Relaxed surfaces of CuSi2AlP4 (I-4)

Miller indices refer to the conventional cell with roughly a = 5.3 Å, c = 10.4 Å. A slab's termination, or an adsorbate's site, needn't be the most stable one. Unless it was free, the lattice is the bulk crystal's, which may come from another functional.

A (110) slab (3 Al, 3 Cu, 12 P and 6 Si atoms), relaxed in r2SCAN+rVV10 with the first 8 atoms held:
24
Lattice="6.4208 0 0 -2.0329 6.0905 0 0 0 23.5954" pbc="T T F"
Al 3.21 0 10.83
P 5.44 0.787 10.836
Si -1.016 3.045 10.83
P 1.137 3.726 10.823
P 4.314 3.839 12.641
Si 0 0 12.706
Cu 2.194 3.045 12.706
P 2.112 0.783 12.772
P 5.418 0.655 6.543
P 1.356 3.787 7.023
Al -0.71 2.704 7.541
Si 1.694 5.947 7.627
Cu 6.175 0.088 8.738
P 2.063 0.729 8.861
Si 2.206 2.991 8.95
P 4.305 3.843 9.016
P 5.326 0.715 14.528
Si 3.18 0.009 14.626
P 1.138 3.844 14.572
Al 5.322 3.085 14.692
Si 2.552 2.857 15.951
Cu -1.758 5.822 15.983
P 2.225 0.745 16.481
P 4.354 3.73 16.717

A (100) slab (4 Al, 4 Cu, 16 P and 8 Si atoms), relaxed in r2SCAN+rVV10:
32
Lattice="5.3079 0 0 0 10.4191 0 0 0 24.6722" pbc="T T F"
P 0.946 1.995 7.043
P 4.63 3.607 7.089
Si 2.687 2.709 8.345
Si 0.364 5.181 8.447
Cu 0.369 0.422 8.55
Al 2.098 6.943 8.913
P 3.862 1.196 9.576
P 1.267 9.086 9.649
P 4.209 6.416 9.683
P 1.559 3.945 9.847
Al 0.001 2.558 10.926
Si 2.619 10.378 10.963
Cu 2.759 5.366 11.067
Si 5.262 7.874 11.052
P 1.38 1.29 12.344
P 1.274 6.499 12.328
P 3.948 9.182 12.315
P 4.013 3.972 12.357
Cu 5.203 0.156 13.605
Si 2.7 2.664 13.62
Si 0.035 5.169 13.71
Al 2.653 7.767 13.747
P 1.095 9.154 14.825
P 3.753 1.207 14.989
P 1.387 3.876 15.023
P 4.1 6.405 15.096
Al 0.556 1.734 15.759
Cu 2.285 5.632 16.122
Si 2.29 10.39 16.225
Si 5.275 7.918 16.328
P 1.708 7.205 17.629
P 3.332 8.816 17.583

A (102) slab (6 Al, 6 Cu, 24 P and 12 Si atoms), relaxed in r2SCAN+rVV10 with the first 16 atoms held:
48
Lattice="5.3079 0 0 0 14.8746 0 0 0 23.5668" pbc="T T F"
P 4.032 7.34 10.847
P 4.023 11.19 10.848
P 3.93 14.837 10.788
Si 2.654 1.825 10.851
P 3.939 3.68 10.92
Cu 2.654 5.543 10.851
Al 2.654 9.262 10.851
Si 2.654 12.98 10.851
P 1.276 5.506 12.647
P 1.369 1.859 12.707
Si 0 3.649 12.71
Si 0 7.368 12.71
Cu 0 11.086 12.71
P 1.378 12.883 12.706
Al 0 14.805 12.71
P 1.285 9.223 12.779
P 4.078 0.081 6.634
P 4.243 11.143 6.952
P 3.983 3.701 7.05
P 4.053 7.345 7.103
Al 3.105 13.046 7.541
Si 3.14 1.712 7.643
Cu 3.056 9.313 7.576
Si 3.021 5.57 7.849
Cu 5.084 0.018 8.806
P 1.288 9.316 8.92
Si 5.255 11.144 8.891
P 1.375 1.705 9.009
Al 0.029 3.652 8.99
Si 5.267 7.516 8.952
P 1.243 13.049 9.035
P 1.244 5.643 9.078
P 3.875 11.026 14.465
P 4.014 3.496 14.571
P 4.027 7.391 14.579
Si 2.702 12.916 14.556
P 3.911 14.863 14.614
Al 2.62 5.493 14.666
Si 2.578 9.148 14.659
Cu 2.425 1.745 14.76
Si 0.428 0.024 15.889
Al 0.384 10.97 15.878
Si 0.488 3.575 15.96
Cu 0.452 7.239 16.001
P 1.473 13.016 16.439
P 1.552 9.143 16.601
P 1.471 5.345 16.687
P 1.316 1.748 16.871

A (001) slab (6 Al, 6 Cu, 24 P and 12 Si atoms), relaxed in r2SCAN+rVV10 with the first 16 atoms held:
48
Lattice="7.5065 0 0 0 7.5065 0 0 0 28.513" pbc="T T F"
Si 0 0 12.28
Cu 3.753 0 12.28
Cu 0 3.753 12.28
Si 3.753 3.753 12.28
P 3.819 1.883 13.535
P 7.441 1.87 13.535
P 0.066 5.636 13.535
P 3.688 5.623 13.535
Al 1.877 1.877 14.884
Si 5.63 1.877 14.884
Si 1.877 5.63 14.884
Al 5.63 5.63 14.884
P 5.623 0.066 16.233
P 5.636 3.688 16.233
P 1.87 3.819 16.233
P 1.883 7.441 16.233
Si 0.811 3.772 7.312
Si 2.942 7.487 7.312
Cu 3.058 3.8 7.547
Cu 0.695 7.46 7.547
P 7.352 5.554 8.217
P 3.908 5.706 8.217
P 3.7 1.825 8.338
P 0.054 1.929 8.338
Al 1.877 5.63 9.554
Si 1.877 1.877 9.722
Al 5.63 1.877 9.684
Si 5.63 5.63 9.681
P 1.88 0.026 11.023
P 1.873 3.727 11.023
P 5.623 3.818 11.016
P 5.637 7.442 11.016
Cu 0 0.001 17.512
Si 3.753 0.001 17.484
Si 0 3.753 17.484
Cu 3.753 3.752 17.512
P 3.703 1.821 18.757
P 0.05 1.933 18.757
P 7.456 5.574 18.755
P 3.804 5.685 18.755
Si 1.877 1.877 20.106
Si 5.63 5.63 20.105
Al 5.63 1.877 20.174
Al 1.877 5.63 20.173
P 1.12 0.067 21.393
P 2.633 3.686 21.393
P 4.873 3.821 21.393
P 6.387 7.439 21.393

A (103) slab (8 Al, 8 Cu, 32 P and 16 Si atoms), relaxed in r2SCAN+rVV10 with the first 22 atoms held:
64
Lattice="9.8779 0 0 2.8522 10.2255 0 0 0 25.7648" pbc="T T F"
P 4.803 2.837 11.133
P 6.229 7.949 11.133
Cu 6.921 3.58 11.429
Cu 8.347 8.693 11.429
P 8.249 1.779 11.776
P 9.675 6.892 11.776
Al 10.434 2.6 12.156
Al 11.86 7.713 12.156
P 2.011 0.773 12.53
P 3.437 5.886 12.53
Si 4.069 1.62 12.882
Si 5.495 6.733 12.882
P 6.918 5.012 13.184
P 8.344 10.124 13.184
Si 7.582 0.64 13.609
Si 9.008 5.753 13.609
P 10.402 4.03 14.039
P 11.829 9.143 14.039
Cu 2.643 4.773 14.336
Cu 4.069 9.886 14.336
P 3.971 2.972 14.683
P 5.397 8.085 14.683
P 6.991 7.696 7.39
P 5.2 3.413 7.728
Si 4.995 8.748 7.696
P 8.735 1.65 8.061
P 10.588 6.858 8.182
Cu 3.059 7.52 8.462
Si 8.875 8.225 8.486
Si 7.263 3.216 8.618
P 4.277 5.274 8.726
P 2.481 0.511 8.801
Cu 0.894 2.119 8.87
Al 4.594 1.556 9.17
Al 6.208 6.504 9.268
P 9.033 10.039 9.661
P 7.832 4.92 9.792
Si 8.337 0.479 9.916
Si 9.959 5.621 9.936
P 1.36 3.807 10.246
P 2.736 8.91 10.238
Si 3.449 4.548 10.706
Si 4.814 9.686 10.732
Al 6.142 3.78 15.082
Al 7.581 8.925 15.067
P 7.645 1.998 15.447
P 8.995 7.094 15.425
Si 9.666 2.967 15.914
Si 11.048 8.027 15.871
P 2.598 6.31 15.961
P 1.304 1.258 16.126
Si 4.691 6.832 16.49
Si 3.461 1.874 16.574
Cu 6.92 0.441 16.859
P 4.751 0.003 17.068
P 5.69 4.89 17.114
Cu 8.115 6.116 17.285
Al 1.936 4.66 17.41
Al 3.368 9.696 17.364
P 9.554 4.227 17.736
P 11.067 9.092 17.781
Si 7.06 8.183 17.988
P 3.98 3.595 18.055
P 4.832 8.13 18.299

A (121) slab (5 Al, 5 Cu, 20 P and 10 Si atoms), relaxed in r2SCAN+rVV10 with the first 14 atoms held:
40
Lattice="6.4208 0 0 0.1611 9.8766 0 0 0 25.3705" pbc="T T F"
P 0.98 1.409 10.835
Si 2.194 5.669 11.12
P 0.082 4.92 11.357
Si 1.178 9.199 11.699
P 5.445 8.572 11.964
Cu 6.421 2.853 12.278
P 4.301 2.143 12.64
Al 5.404 6.382 12.856
P 3.174 5.652 13.149
Si 4.227 0.036 13.435
P 2.276 9.163 13.672
Si 3.21 3.566 14.013
P 1.057 2.939 14.278
Cu 2.194 7.096 14.592
P 1.019 0.132 7.405
Si 2.805 1.494 7.597
P 6.295 3.53 7.815
Cu 2.082 3.608 8.065
P 5.243 6.909 8.207
Al 0.724 8.043 8.629
Si 6.315 1.526 8.767
P 4.271 0.578 9.037
Si 5.512 5.006 9.298
P 3.349 4.363 9.718
Cu 4.52 8.358 9.872
P 2.327 7.782 10.346
Al 3.206 2.131 10.516
P 0.105 6.355 14.829
Al 1.124 0.769 15.26
P 5.295 0.025 15.484
Si 6.4 4.356 15.784
P 4.269 3.447 16.033
Si 5.595 7.779 16.225
P 3.477 7.204 16.547
Cu 3.804 1.28 16.567
Al 2.816 5.07 16.851
Si 2.003 8.512 17.424
P 1.844 0.773 17.534
P 0.745 4.992 17.897
P 0.3 7.222 18.145

A (211) slab (5 Al, 5 Cu, 20 P and 10 Si atoms), relaxed in r2SCAN+rVV10 with the first 15 atoms held:
40
Lattice="6.4208 0 0 -0.1611 9.8766 0 0 0 25.3862" pbc="T T F"
Al 5.243 6.347 10.794
P 6.339 2.117 11.014
Si 4.227 2.817 11.373
P 5.203 8.531 11.699
Si 3.049 9.163 11.951
P 4.153 4.874 12.289
Cu 2.033 5.634 12.53
P 3.246 1.378 12.803
Al 1.016 2.104 13.109
P 1.951 7.751 13.329
Si 6.26 8.45 13.687
P 0.976 4.288 14.013
Si 5.243 4.92 14.266
P 6.346 0.631 14.604
Cu 4.227 1.391 14.845
P 0.74 6.565 7.284
P 0.269 4.327 7.466
P 5.598 0.118 7.687
Si 5.457 7.866 8.022
Cu 4.651 4.249 8.373
P 4.028 6.355 8.732
Al 3.726 0.592 8.932
Si 1.955 7.03 9.144
P 3.189 2.869 9.35
Si 0.956 3.671 9.54
P 1.9 9.153 9.952
Cu 6.069 9.865 10.008
P 1.059 5.631 10.618
P 5.212 7.007 15.082
P 4.014 3.575 15.547
Al 2.922 7.519 15.515
Si 1.922 4.325 16.07
P 2.911 9.776 16.221
Si 1.016 0.673 16.635
Cu 0.153 7.24 16.817
Al 5.314 2.806 17.249
P 2.08 6.182 17.21
P 1.176 2.755 17.535
Si 4.65 0.522 17.588
P 6.205 9.136 17.989

A (110) slab (6 Al, 6 Cu, 24 P and 12 Si atoms), relaxed in r2SCAN+rVV10:
48
Lattice="7.5065 0 0 0 10.4191 0 0 0 25.5311" pbc="T T F"
P 5.688 9.036 6.849
P 1.907 9.037 7.106
Si 7.483 9.896 7.578
Cu 3.844 10.053 7.588
P 0.052 1.588 8.463
P 3.652 6.375 8.824
Al 5.534 7.748 8.841
P 3.918 1.292 9.027
P 0.058 6.462 8.986
Si 1.944 7.751 8.954
Al 1.932 2.388 9.548
Si 5.866 2.164 9.75
Cu 7.409 0.348 10.633
P 1.76 9.281 10.735
Cu 3.756 5.357 10.845
P 5.601 9.243 10.802
Si 3.678 0.035 10.916
P 5.628 4.063 10.854
Si -0.001 5.325 10.883
P 1.888 4.096 11.08
P 0.046 1.364 12.732
P 3.841 6.574 12.749
Si 5.661 7.943 12.658
Al 1.883 7.965 12.687
P 3.665 1.364 12.783
Al 5.623 2.755 12.844
P 7.46 6.574 12.799
Si 1.846 2.733 12.873
P 5.618 9.306 14.451
Si 0.001 0.115 14.648
Si 3.828 5.245 14.615
Cu 3.75 0.147 14.686
P 1.906 4.033 14.729
P 1.878 9.272 14.677
P 5.746 4.071 14.796
Cu 0.098 5.558 14.898
Si 1.641 7.374 15.781
Al 5.575 7.597 15.984
P 7.448 1.252 16.545
P 3.588 6.502 16.504
Si 5.563 2.542 16.577
P 3.855 1.166 16.707
Al 1.973 2.539 16.69
P 7.454 6.798 17.068
Cu 3.663 4.843 17.943
Si 0.023 4.687 17.953
P 5.599 3.827 18.425
P 1.819 3.827 18.683
